Relaxed point defects in TeClLa (Pnma)

Each is one defect in a periodic cell, named by the atoms that it adds and removes. Nearby atoms may have rearranged, and its site needn't be the most stable one. Unless it was free, the lattice is the bulk crystal's, which may come from another functional.

S in place of one Cl atom (Cl15La16STe16, charge -1), loosely relaxed in r2SCAN+rVV10:
48
Lattice="-7.9624 -9.046 0 7.9624 -9.046 0 -7.9624 0 9.4118" pbc="T T T"
Cl 2.905 -10.158 0.545
Cl 2.905 -5.65 0.542
Cl -5.056 -10.145 0.561
Cl -5.056 -5.67 0.555
La -2.093 -14.701 1.223
La -2.088 -10.192 1.242
La 5.868 -10.196 1.221
La -2.088 -5.661 1.242
Te 0.313 -12.453 1.59
Te -7.68 -7.924 1.565
Te 0.315 -7.921 1.578
Te 0.312 -3.388 1.587
Te -3.706 -12.416 3.12
Te -3.658 -7.912 3.109
Te 4.275 -7.917 3.102
Te -3.698 -3.412 3.128
La 1.898 -10.193 3.449
La 1.898 -5.632 3.45
La -6.122 -10.082 3.565
La -6.115 -5.734 3.553
Cl -1.123 -14.661 4.123
Cl -9.076 -10.224 4.119
Cl -1.06 -10.183 4.145
Cl -1.065 -5.657 4.149
Cl 1.084 -7.908 5.244
Cl -6.884 -12.431 5.275
S -6.894 -7.9 5.277
Cl -6.884 -3.393 5.273
La -9.856 -12.435 5.934
La -1.894 -12.44 5.932
La -9.731 -7.923 5.889
La -1.883 -7.921 5.946
Te -4.27 -14.705 6.277
Te -12.232 -10.18 6.273
Te -4.248 -10.211 6.293
Te -4.244 -5.622 6.294
Te -8.268 -14.691 7.805
Te -8.29 -10.217 7.838
Te -0.309 -10.166 7.821
Te -8.288 -5.604 7.837
La -5.916 -7.904 8.041
La -5.873 -12.438 8.193
La -13.813 -7.909 8.163
La -5.88 -3.365 8.188
Cl -10.843 -7.924 8.843
Cl -2.913 -7.921 8.842
Cl -2.916 -12.451 8.853
Cl -10.881 -12.442 8.856
